Relaxed structures from a DFT study of interstitial H in amorphous In-Ga-Zn oxide (In:Ga:Zn = 4:2:3)

They can include metastable forms and reference structures, such as a clean host or a free molecule. Learned potentials proposed many of the starting structures, and made any amorphous part.

A periodic cell (Ga16HIn32O96Zn24, charge +1), relaxed in r2SCAN:
169
Lattice="12.8314 0 0 0 12.8314 0 0 0 12.8314" pbc="T T T"
O 11.684 1.534 0.085
Zn 7.354 9.575 0.198
In 7.609 0.946 0.345
O 5.458 10.32 0.311
O 0.657 12.237 0.253
O 2.241 9.367 0.416
O 12.345 4.433 0.506
Zn 0.665 1.331 0.578
Zn 4.122 8.93 0.592
O 9.476 12.772 0.592
O 6.37 5.615 0.76
Zn 8.425 6.213 0.811
O 8.713 2.738 0.884
O 1.939 6.522 1.037
O 2.071 2.342 1.084
In 1.722 4.394 1.125
In 3.835 1.122 1.168
O 7.845 7.986 1.183
O 5.932 0.516 1.444
O 11.777 7.161 1.411
Zn 5.305 4.132 1.488
In 1.694 10.953 1.618
Zn 11.362 9.127 1.653
In 10.427 1.661 1.769
O 7.704 10.761 1.753
O 3.573 11.806 2.147
O 9.136 5.114 2.229
Zn 6.413 7.034 2.25
O 4.691 7.864 2.21
In 5.721 11.31 2.253
O 3.594 4.488 2.43
In 11.337 5.07 2.359
Zn 3.467 6.4 2.383
O 11.295 12.678 2.449
In 9.405 11.666 2.459
O 0.342 9.489 2.574
O 6.442 3.251 2.73
In 0.779 7.393 2.702
Ga 8.255 3.387 2.76
Zn 8.091 8.969 2.919
O 0.593 5.208 3.026
O 10.007 9.652 2.989
O 11.19 3.083 3.054
O 3.953 1.525 3.282
O 8.753 1.518 3.267
Zn 5.938 1.487 3.501
O 1.192 11.96 3.473
O 6.157 9.661 3.7
O 7.673 7.147 3.804
O 2.603 7.395 3.92
Ga 12.372 12.663 3.891
Zn 3.549 3.256 4.048
O 10.842 6.313 4.012
Ga 9.042 5.947 4.114
In 4.396 8.57 4.191
In 3.373 12.448 4.212
O 5.59 12.365 4.155
O 8.657 11.748 4.415
O 1.683 2.819 4.452
O 8.819 4.085 4.471
Ga 0.784 4.384 4.646
In 0.673 10.085 4.63
O 3.053 10.21 4.793
O 0.159 7.922 4.854
Zn 10.034 10.129 4.975
O 11.696 11.291 4.992
Ga 8.271 0.679 5.062
O 12.33 1.192 5.142
In 10.577 2.793 5.077
O 5.322 7.032 5.248
O 6.898 2.009 5.29
In 6.783 10.916 5.31
O 12.061 4.184 5.631
Ga 1.207 1.635 5.769
O 2.187 0.114 5.874
O 4.283 3.503 5.929
O 1.84 5.208 5.934
Zn 5.051 5.286 5.921
In 11.305 7.021 5.931
O 9.794 1.082 6.015
Zn 7.718 3.621 6.006
O 9.137 6.629 6.035
In 1.797 7.241 5.984
O 8.21 9.416 6.006
In 7.168 7.501 6.119
Zn 11.239 12.672 6.441
O 10.99 9.053 6.519
Ga 3.418 10.026 6.634
O 5.269 10.366 6.635
O 7.315 12.579 6.566
Zn 5.595 1.998 6.729
O 1.043 10.264 6.697
O 6.874 5.181 6.751
O 3.369 8.192 6.892
O 9.495 3.52 7.008
O 4.452 0.665 7.426
O 1.195 2.518 7.418
In 2.818 4.084 7.518
Zn 9.298 5.406 7.492
Ga 12.535 9.376 7.583
Zn 9.389 9.485 7.601
Zn 1.659 12.048 7.576
In 12.414 4.052 7.674
O 0.424 7.687 7.662
O 11.257 5.878 7.834
O 10.075 11.547 7.809
O 4.359 5.528 7.895
O 12.561 12.714 7.93
Ga 8.433 12.359 7.959
O 6.157 7.779 8.169
O 3.205 10.948 8.203
Ga 4.341 7.344 8.274
In 5.321 11.687 8.276
O 6.398 2.694 8.56
O 1.215 5.021 8.68
O 11.609 2.501 8.805
In 6.282 4.783 8.774
In 9.486 2.702 8.893
O 7.379 11.128 8.918
Ga 3.695 1.311 8.981
O 2.054 0.473 9.24
O 8.392 0.916 9.213
Ga 0.283 1.356 9.164
O 8.441 4.92 9.191
O 8.995 8.47 9.167
O 11.863 9.891 9.216
Ga 11.494 11.727 9.209
O 3.433 3.082 9.382
In 12.666 6.652 9.353
O 3.301 7.735 9.73
In 6.932 9.049 9.736
Zn 3.189 9.663 9.773
O 5.106 0.471 9.932
Ga 6.725 1.485 10.008
O 5.118 10.288 10.082
Zn 1.453 4.057 10.342
In 8.966 6.554 10.357
O 12.472 12.756 10.505
O 1.687 10.417 10.639
O 10.222 11.552 10.649
O 5.501 5.014 10.696
O 12.275 5.03 10.687
Zn 8.308 11.661 10.697
O 0.724 2.34 10.772
In 10.314 9.389 10.817
O 10.832 7.36 10.901
O 9.832 2.809 10.951
O 7.14 7.328 11.011
Zn 4.085 3.791 11.137
In 1.693 12.378 11.146
O 0.691 7.504 11.216
O 8.245 9.824 11.385
In 11.777 3.164 11.535
O 6.99 12.72 11.508
O 7.073 2.522 11.566
In 5.111 11.752 11.611
In 2.637 6.882 11.655
O 2.498 4.764 11.817
Ga 5.898 6.338 11.913
Zn 0.705 9.406 11.928
Ga 8.55 3.571 12.013
O 9.069 5.31 12.095
O 3.438 12.822 12.23
In 12.083 6.36 12.342
O 4.474 7.389 12.31
H 5.632 2.663 12.42
In 11.366 12.222 12.364
O 11.624 9.95 12.598
O 4.739 2.864 12.806

A periodic cell (Ga16HIn32O96Zn24, charge +1), relaxed in HSE06:
169
Lattice="12.8314 0 0 0 12.8314 0 0 0 12.8314" pbc="T T T"
O 11.642 1.576 0.017
Zn 7.338 9.567 0.204
O 0.688 12.295 0.225
Zn 0.69 1.451 0.278
O 5.436 10.321 0.324
In 7.603 0.916 0.356
O 2.204 9.42 0.414
O 12.348 4.49 0.457
Zn 4.078 8.939 0.59
O 9.475 12.765 0.599
O 6.315 5.655 0.783
Zn 8.391 6.2 0.837
O 8.7 2.698 0.873
O 2.081 2.365 1.021
O 1.948 6.517 1.03
In 1.735 4.404 1.113
In 3.816 1.109 1.161
O 7.829 7.987 1.204
O 5.924 0.506 1.443
O 11.82 7.171 1.449
Zn 5.325 4.124 1.499
In 1.661 10.99 1.619
In 10.445 1.653 1.729
Zn 11.383 9.137 1.667
O 7.695 10.772 1.756
O 3.557 11.809 2.145
O 9.147 5.098 2.234
O 4.673 7.889 2.22
In 11.351 5.078 2.341
Zn 6.398 7.064 2.272
In 5.716 11.307 2.253
O 3.605 4.498 2.417
Zn 3.467 6.409 2.37
O 11.284 12.672 2.439
In 9.398 11.666 2.458
O 0.362 9.483 2.601
O 6.469 3.238 2.731
In 0.794 7.391 2.705
Ga 8.28 3.369 2.763
Zn 8.101 8.972 2.919
O 11.186 3.088 2.997
O 0.598 5.206 3.015
O 10.005 9.665 2.992
O 3.953 1.514 3.263
O 8.798 1.53 3.282
Zn 5.937 1.48 3.496
O 1.181 11.935 3.484
O 6.154 9.666 3.712
O 7.695 7.135 3.816
O 2.605 7.384 3.929
Ga 12.363 12.646 3.873
Zn 3.552 3.253 4.012
O 10.851 6.281 4.013
Ga 9.053 5.925 4.119
O 5.579 12.355 4.148
In 4.397 8.571 4.196
In 3.378 12.435 4.196
O 1.692 2.833 4.413
O 8.646 11.758 4.402
O 8.847 4.069 4.479
Ga 0.785 4.383 4.635
In 0.66 10.081 4.644
O 3.064 10.197 4.802
O 0.171 7.917 4.873
In 10.588 2.762 5.007
Zn 10.024 10.137 4.982
O 11.685 11.287 4.988
Ga 8.284 0.684 5.066
O 12.353 1.169 5.119
O 5.343 7.053 5.247
O 6.912 2.012 5.301
In 6.786 10.917 5.309
O 12.072 4.093 5.599
Ga 1.231 1.637 5.718
O 2.208 0.116 5.85
O 4.28 3.521 5.901
Zn 5.079 5.295 5.919
In 11.309 7.022 5.897
O 9.816 1.098 5.999
Zn 7.765 3.619 6.032
O 1.774 5.224 5.97
O 9.156 6.614 6.047
In 1.812 7.253 5.981
O 8.224 9.414 6.013
In 7.195 7.487 6.109
Zn 11.253 12.673 6.441
O 11.017 9.022 6.541
O 7.337 12.575 6.546
Ga 3.444 10.029 6.63
O 5.279 10.401 6.645
Zn 5.59 2.015 6.728
O 6.88 5.179 6.737
O 1.014 10.266 6.698
O 3.389 8.195 6.885
O 9.522 3.521 7.054
O 1.265 2.541 7.341
O 4.449 0.684 7.447
In 2.839 4.073 7.47
Zn 9.397 5.42 7.534
In 12.452 3.981 7.623
Ga 12.552 9.344 7.619
Zn 9.416 9.444 7.615
Zn 1.646 12.054 7.55
O 11.384 5.86 7.742
O 0.54 7.709 7.724
O 10.069 11.549 7.81
O 4.363 5.514 7.888
Ga 8.423 12.342 7.952
O 12.552 12.698 7.955
O 6.16 7.782 8.171
O 3.194 10.956 8.187
Ga 4.351 7.33 8.264
In 5.302 11.697 8.287
O 6.379 2.727 8.566
O 1.23 4.886 8.746
O 11.662 2.482 8.828
In 6.326 4.818 8.765
In 9.53 2.656 8.885
O 7.353 11.144 8.913
Ga 3.686 1.302 9
O 8.376 0.918 9.19
O 8.442 5.038 9.182
O 9.006 8.484 9.209
O 11.826 9.861 9.23
Ga 11.477 11.685 9.21
O 2.034 0.494 9.288
Ga 0.231 1.272 9.272
In 0.005 6.532 9.298
O 3.428 3.075 9.42
O 3.292 7.699 9.713
In 6.929 9.067 9.729
Zn 3.196 9.632 9.745
O 5.11 0.471 9.928
Ga 6.712 1.5 9.988
O 5.103 10.299 10.077
Zn 1.674 3.819 10.301
In 8.919 6.585 10.449
O 12.493 12.694 10.514
O 11.96 5.176 10.63
O 1.673 10.355 10.601
O 5.539 5.058 10.685
O 10.219 11.579 10.662
Zn 8.297 11.698 10.68
O 0.662 2.322 10.882
O 9.813 2.833 10.919
In 10.252 9.441 10.879
O 7.093 7.398 11.048
In 1.732 12.279 11.148
Zn 4.178 3.826 11.18
O 0.657 7.472 11.194
O 10.53 7.494 11.357
O 8.185 9.882 11.379
In 11.734 3.291 11.505
O 6.977 12.723 11.521
O 7.046 2.495 11.557
In 2.609 6.852 11.637
In 5.133 11.739 11.618
O 2.512 4.749 11.792
Ga 5.874 6.38 11.93
Zn 0.68 9.394 11.925
Ga 8.512 3.529 12.004
O 8.92 5.267 12.109
O 3.458 12.805 12.213
In 12.017 6.424 12.339
O 4.417 7.393 12.309
H 5.648 2.622 12.438
In 11.383 12.242 12.381
O 11.643 10.022 12.633
O 4.765 2.847 12.821

A periodic cell (Ga16In32O96Zn24), relaxed in r2SCAN:
168
Lattice="12.8314 0 0 0 12.8314 0 0 0 12.8314" pbc="T T T"
O 11.67 1.543 0.086
O 4.721 2.736 0.105
Zn 7.317 9.534 0.2
In 7.459 1.102 0.299
O 5.438 10.307 0.318
O 0.628 12.223 0.272
O 2.22 9.35 0.428
O 12.382 4.451 0.495
Zn 4.099 8.913 0.595
O 9.388 12.824 0.586
Zn 0.602 1.283 0.714
O 6.358 5.599 0.769
Zn 8.411 6.178 0.816
O 8.676 2.784 0.883
O 1.98 6.498 1.043
In 1.774 4.363 1.117
In 3.837 1.159 1.166
O 1.991 2.302 1.21
O 7.837 7.954 1.183
Zn 5.336 4.013 1.406
O 11.8 7.162 1.427
O 5.957 0.488 1.538
In 1.693 10.945 1.624
In 10.369 1.67 1.742
Zn 11.376 9.129 1.663
O 7.689 10.683 1.775
O 4.696 7.855 2.213
O 3.571 11.771 2.17
O 9.148 5.119 2.252
Zn 6.413 7.004 2.262
In 5.716 11.29 2.268
O 3.616 4.47 2.442
In 11.358 5.067 2.359
Zn 3.507 6.364 2.391
In 9.361 11.672 2.417
O 11.266 12.678 2.423
O 0.354 9.473 2.593
In 0.811 7.38 2.691
O 6.439 3.273 2.789
Ga 8.247 3.41 2.79
Zn 8.102 8.948 2.91
O 11.198 3.074 3.024
O 0.602 5.208 3.038
O 10.011 9.663 2.984
O 3.952 1.499 3.311
O 8.789 1.569 3.313
Zn 5.938 1.472 3.501
O 1.169 11.951 3.471
O 6.145 9.644 3.724
O 7.689 7.147 3.818
O 2.619 7.362 3.933
Ga 12.341 12.647 3.87
Zn 3.562 3.25 4.024
O 10.858 6.306 4.022
Ga 9.059 5.948 4.13
In 4.396 8.554 4.198
O 5.58 12.341 4.186
In 3.374 12.434 4.216
O 8.639 11.76 4.387
O 1.7 2.818 4.466
O 8.828 4.098 4.503
Ga 0.782 4.371 4.649
In 0.666 10.081 4.646
O 3.044 10.19 4.807
O 0.175 7.916 4.869
In 10.57 2.766 5.047
Zn 10.02 10.131 4.965
O 11.679 11.281 4.99
Ga 8.272 0.675 5.075
O 12.331 1.172 5.127
O 5.341 7.02 5.248
O 6.905 2.001 5.304
In 6.783 10.907 5.315
O 12.061 4.129 5.625
Ga 1.211 1.614 5.754
O 2.174 0.083 5.872
O 4.29 3.501 5.92
Zn 5.079 5.274 5.919
In 11.321 7.016 5.932
O 9.8 1.069 6.024
Zn 7.73 3.608 6.038
O 1.782 5.199 5.986
In 1.81 7.234 5.989
O 8.233 9.418 6.006
O 9.154 6.627 6.061
In 7.183 7.491 6.13
Zn 11.245 12.662 6.444
O 11.014 9.037 6.54
Ga 3.43 10.013 6.641
O 7.325 12.561 6.572
Zn 5.585 1.985 6.72
O 1.033 10.251 6.712
O 5.278 10.354 6.653
O 6.886 5.18 6.766
O 3.391 8.178 6.888
O 9.498 3.505 7.032
O 4.435 0.654 7.414
O 1.238 2.496 7.404
In 2.848 4.06 7.5
Zn 9.346 5.393 7.513
Ga 12.547 9.353 7.623
Zn 9.412 9.47 7.609
Zn 1.659 12.028 7.581
In 12.455 4.022 7.663
O 0.491 7.689 7.711
O 11.323 5.864 7.805
O 10.074 11.534 7.815
O 4.367 5.517 7.888
O 12.562 12.684 7.932
Ga 8.432 12.343 7.973
O 6.157 7.776 8.177
O 3.203 10.928 8.21
Ga 4.344 7.329 8.283
In 5.315 11.68 8.287
O 6.377 2.691 8.525
O 1.258 4.929 8.749
O 11.634 2.457 8.75
In 6.293 4.775 8.791
In 9.525 2.682 8.913
O 7.367 11.135 8.942
Ga 3.689 1.294 8.979
O 2.05 0.453 9.249
O 8.393 0.912 9.204
Ga 0.274 1.32 9.168
O 8.456 4.934 9.204
O 8.989 8.479 9.178
O 11.851 9.885 9.241
Ga 11.482 11.716 9.218
O 3.483 3.066 9.424
In 12.784 6.572 9.353
O 3.28 7.71 9.725
In 6.93 9.05 9.745
Zn 3.176 9.642 9.788
O 5.105 0.457 9.913
Ga 6.719 1.497 9.982
O 5.103 10.272 10.09
Zn 1.755 3.858 10.308
In 8.98 6.562 10.38
O 12.457 12.748 10.509
O 1.675 10.41 10.647
O 5.481 5.022 10.695
O 12.085 5.086 10.656
O 10.196 11.572 10.658
Zn 8.28 11.696 10.742
O 0.744 2.314 10.757
In 10.281 9.423 10.853
O 9.926 2.802 10.951
O 7.14 7.327 11.021
O 10.751 7.435 11.039
O 0.701 7.469 11.229
In 1.669 12.373 11.172
Zn 4.305 3.636 11.338
O 7.172 2.558 11.449
O 8.209 9.849 11.398
In 11.864 3.204 11.546
O 6.941 12.739 11.527
In 5.088 11.742 11.618
In 2.651 6.809 11.66
O 2.574 4.7 11.841
Ga 5.899 6.332 11.923
Zn 0.698 9.383 11.93
Ga 8.615 3.572 11.969
O 9.098 5.31 12.107
In 12.038 6.369 12.337
O 4.477 7.399 12.29
O 3.411 12.777 12.256
In 11.328 12.247 12.381
O 11.615 9.979 12.62

A periodic cell (Ga16HIn32O96Zn24, net moment 1 μB), relaxed in r2SCAN:
169
Lattice="12.8314 0 0 0 12.8314 0 0 0 12.8314" pbc="T T T"
Zn 7.302 9.469 0.189
In 6.784 1.749 0.338
O 4.862 2.737 0.263
O 5.443 10.329 0.313
O 0.759 12.326 0.268
O 12.407 4.508 0.393
O 2.194 9.369 0.447
O 9.593 12.573 0.448
Zn 0.611 1.444 0.563
Zn 4.072 8.97 0.586
O 8.649 2.72 0.743
O 6.309 5.653 0.784
Zn 8.383 6.167 0.809
O 1.991 6.52 1.033
In 1.747 4.41 1.101
O 2.04 2.356 1.169
O 7.846 7.944 1.21
In 3.753 1.076 1.274
O 11.817 7.163 1.446
O 5.844 0.432 1.575
In 10.321 1.608 1.578
Zn 5.284 4.181 1.561
Zn 11.379 9.131 1.645
In 1.654 10.951 1.647
O 7.7 10.663 1.764
O 9.132 5.086 2.223
O 4.68 7.916 2.224
O 3.54 11.775 2.179
In 11.35 5.073 2.292
Zn 6.4 7.074 2.29
In 5.732 11.254 2.274
Zn 3.491 6.427 2.382
In 9.386 11.642 2.381
O 11.269 12.694 2.398
O 6.535 3.062 2.52
O 3.605 4.519 2.499
O 0.338 9.478 2.608
In 0.8 7.389 2.693
Ga 8.323 3.373 2.75
O 11.174 3.061 2.858
Zn 8.126 8.95 2.927
O 0.597 5.197 2.994
O 10.029 9.649 2.993
O 8.897 1.581 3.296
O 3.933 1.493 3.381
Zn 5.921 1.406 3.531
O 1.149 11.949 3.486
O 6.17 9.636 3.737
O 7.697 7.136 3.824
O 2.61 7.364 3.94
Ga 12.319 12.646 3.85
Zn 3.53 3.25 4.05
O 10.848 6.275 3.989
Ga 9.052 5.925 4.127
In 4.396 8.578 4.234
O 5.568 12.307 4.199
In 3.376 12.391 4.257
O 1.672 2.814 4.434
O 8.647 11.771 4.359
O 8.807 4.078 4.479
Ga 0.744 4.36 4.608
In 0.634 10.083 4.654
O 2.995 10.179 4.79
In 10.575 2.711 4.883
O 0.162 7.909 4.864
Zn 10.004 10.142 4.973
O 11.657 11.29 4.994
Ga 8.297 0.657 5.106
O 12.316 1.173 5.093
O 6.927 2.004 5.247
O 5.356 7.029 5.232
In 6.797 10.905 5.342
O 12.018 4.074 5.548
Ga 1.194 1.601 5.723
O 2.152 0.072 5.877
O 4.298 3.519 5.883
Zn 5.087 5.29 5.912
In 11.299 7.025 5.887
O 9.819 1.122 6.032
O 1.691 5.188 5.991
In 1.801 7.226 5.981
O 8.256 9.412 6.004
Zn 7.764 3.611 6.065
O 9.159 6.609 6.06
In 7.191 7.477 6.154
Zn 11.225 12.667 6.452
O 11.027 9.028 6.567
Ga 3.349 10.002 6.639
O 5.199 10.351 6.569
O 7.389 12.566 6.577
Zn 5.626 1.98 6.695
O 6.876 5.181 6.746
O 1.04 10.241 6.716
O 3.394 8.165 6.864
O 9.507 3.552 7.051
O 4.455 0.641 7.345
O 1.229 2.493 7.359
In 2.843 4.063 7.438
In 12.448 3.995 7.583
Zn 9.384 5.426 7.576
Zn 9.417 9.471 7.627
Zn 1.651 12.035 7.589
O 11.388 5.867 7.727
O 0.564 7.713 7.734
Ga 12.556 9.343 7.652
O 10.079 11.534 7.832
O 4.36 5.534 7.86
O 12.567 12.692 7.926
Ga 8.394 12.243 8.072
O 6.168 7.807 8.202
O 3.186 10.919 8.217
In 5.282 11.646 8.237
Ga 4.361 7.341 8.274
O 6.433 2.695 8.456
In 9.574 2.539 8.8
O 11.682 2.457 8.757
In 6.284 4.776 8.793
O 1.253 4.851 8.777
O 7.246 11.012 8.771
Ga 3.75 1.296 8.917
O 2.103 0.483 9.238
O 8.4 0.869 9.217
Ga 0.319 1.32 9.171
O 8.384 5.112 9.204
O 9.011 8.543 9.247
Ga 11.501 11.724 9.227
O 3.542 3.087 9.254
In 0.044 6.51 9.298
O 11.862 9.89 9.264
O 3.275 7.698 9.711
O 5.171 0.437 9.84
In 6.938 9.158 9.778
Zn 3.209 9.632 9.818
Ga 6.764 1.5 9.949
O 5.077 10.305 10.138
Zn 1.929 3.775 10.286
In 8.941 6.641 10.454
O 12.567 12.734 10.489
O 11.818 5.238 10.577
O 5.407 5.104 10.693
O 1.704 10.4 10.659
O 10.248 11.641 10.679
O 0.757 2.362 10.753
O 9.92 2.8 10.832
In 10.213 9.531 10.872
O 7.117 7.475 11.131
O 0.68 7.447 11.199
In 1.777 12.361 11.152
O 7.05 2.828 11.264
H 3.744 1.969 11.408
In 11.848 3.298 11.417
Zn 4.402 3.627 11.402
O 10.476 7.606 11.445
O 8.159 10.09 11.448
In 2.645 6.798 11.635
In 5.229 11.8 11.614
O 6.949 0.208 11.656
Zn 8.546 12.01 11.663
Ga 8.637 3.571 11.848
O 2.64 4.683 11.849
Ga 5.864 6.402 11.925
Zn 0.703 9.376 11.921
O 9.061 5.298 12.105
O 3.521 0.052 12.205
In 11.964 6.446 12.311
O 4.431 7.441 12.308
In 11.522 12.212 12.376
O 11.716 10.001 12.643
O 11.677 1.602 12.808

A periodic cell (Ga16HIn32O96Zn24, net moment 1 μB), relaxed in HSE06:
169
Lattice="12.8314 0 0 0 12.8314 0 0 0 12.8314" pbc="T T T"
O 11.672 1.588 0.002
O 4.792 2.676 0.102
Zn 7.317 9.451 0.191
O 0.796 12.318 0.23
In 6.764 1.78 0.322
O 5.423 10.335 0.33
O 12.403 4.507 0.421
O 2.195 9.41 0.475
O 9.622 12.555 0.464
Zn 0.61 1.421 0.577
Zn 4.058 8.953 0.615
O 8.66 2.705 0.707
O 6.288 5.652 0.754
Zn 8.369 6.142 0.81
O 1.983 6.519 1.049
In 1.741 4.416 1.113
O 2.042 2.355 1.158
O 7.837 7.929 1.217
In 3.759 1.14 1.367
O 11.817 7.154 1.446
O 5.811 0.452 1.539
Zn 5.247 4.145 1.454
In 10.303 1.59 1.588
Zn 11.377 9.12 1.654
O 7.694 10.68 1.746
In 1.637 10.963 1.673
O 3.506 11.866 2.139
O 9.128 5.069 2.217
O 4.677 7.895 2.236
In 11.348 5.059 2.302
Zn 6.394 7.049 2.286
In 5.744 11.279 2.265
O 6.528 3.051 2.422
Zn 3.47 6.415 2.405
In 9.386 11.631 2.381
O 11.261 12.704 2.429
O 3.619 4.501 2.475
O 0.337 9.467 2.621
Ga 8.314 3.36 2.724
In 0.794 7.381 2.704
O 11.128 3.052 2.87
Zn 8.108 8.948 2.924
O 0.593 5.196 3.007
O 10.012 9.648 2.989
O 8.822 1.55 3.242
O 3.962 1.516 3.441
Zn 5.95 1.418 3.524
O 1.14 11.935 3.505
O 6.162 9.649 3.725
O 7.691 7.116 3.821
Ga 12.318 12.652 3.874
O 10.841 6.242 3.995
O 2.602 7.367 3.955
Zn 3.538 3.28 4.077
Ga 9.044 5.907 4.121
In 4.398 8.575 4.221
O 5.566 12.3 4.17
O 8.637 11.765 4.341
In 3.387 12.385 4.252
O 1.681 2.832 4.432
O 8.8 4.057 4.458
Ga 0.766 4.38 4.627
In 0.613 10.072 4.653
O 3.018 10.184 4.778
In 10.592 2.74 4.896
O 0.159 7.899 4.877
Zn 9.993 10.158 4.962
O 11.654 11.294 5.004
Ga 8.3 0.66 5.074
O 12.353 1.175 5.116
O 6.916 2.005 5.242
O 5.355 7.058 5.248
In 6.79 10.907 5.332
O 12.048 4.061 5.563
Ga 1.23 1.623 5.727
O 2.202 0.102 5.876
O 4.287 3.534 5.925
Zn 5.083 5.314 5.932
In 11.29 7.024 5.875
O 9.831 1.135 5.968
O 1.712 5.198 6.012
O 9.163 6.605 6.05
In 1.796 7.233 5.997
O 8.241 9.415 6.009
Zn 7.768 3.614 6.054
In 7.202 7.476 6.138
O 7.406 12.564 6.544
Zn 11.231 12.69 6.452
O 11.031 9.02 6.558
Ga 3.364 10.001 6.625
O 5.199 10.395 6.576
Zn 5.604 2.019 6.691
O 6.88 5.193 6.726
O 1.034 10.236 6.696
O 3.386 8.172 6.88
O 9.487 3.547 7.059
O 4.484 0.658 7.417
O 1.299 2.512 7.369
In 2.864 4.084 7.496
In 12.495 4.008 7.582
Zn 9.42 5.426 7.572
Ga 12.557 9.338 7.643
Zn 9.433 9.48 7.612
Zn 1.64 12.033 7.551
O 11.417 5.864 7.713
O 0.576 7.724 7.761
O 10.056 11.571 7.834
O 4.372 5.536 7.878
O 12.576 12.686 7.932
Ga 8.368 12.27 8.063
O 6.169 7.825 8.197
O 3.17 10.921 8.204
In 5.246 11.659 8.248
Ga 4.368 7.346 8.278
O 6.374 2.737 8.458
O 11.701 2.439 8.675
In 9.619 2.528 8.788
In 6.328 4.817 8.77
O 1.266 4.87 8.78
O 7.198 11.092 8.813
Ga 3.732 1.325 8.943
O 8.37 0.919 9.178
Ga 0.304 1.318 9.177
O 8.392 5.184 9.188
O 8.997 8.589 9.248
O 11.843 9.902 9.238
Ga 11.474 11.724 9.211
O 2.097 0.491 9.274
In 0.039 6.521 9.308
O 3.534 3.081 9.433
O 3.287 7.688 9.717
In 6.944 9.179 9.741
Zn 3.197 9.614 9.791
Ga 6.747 1.555 9.928
O 5.119 0.529 9.961
O 5.067 10.313 10.119
Zn 1.849 3.809 10.322
In 8.916 6.679 10.464
O 12.532 12.735 10.48
O 5.462 5.184 10.648
O 11.893 5.219 10.606
O 1.703 10.352 10.673
O 10.249 11.636 10.682
O 0.715 2.361 10.756
O 9.947 2.834 10.805
In 10.203 9.539 10.867
O 7.121 7.543 11.147
In 1.697 12.293 11.098
O 0.686 7.439 11.218
O 7.066 2.846 11.254
Zn 4.409 3.742 11.336
O 10.508 7.606 11.384
O 8.136 10.114 11.445
In 11.843 3.302 11.48
H 3.879 0.848 11.602
In 2.643 6.797 11.637
In 5.38 11.72 11.6
O 6.975 0.219 11.668
Zn 8.572 12.02 11.688
Ga 8.655 3.575 11.832
O 2.638 4.694 11.859
Ga 5.872 6.452 11.915
Zn 0.7 9.347 11.962
O 3.558 0.097 12.123
O 9.045 5.311 12.084
In 11.963 6.448 12.315
O 4.417 7.454 12.302
In 11.521 12.202 12.38
O 11.709 10.011 12.648
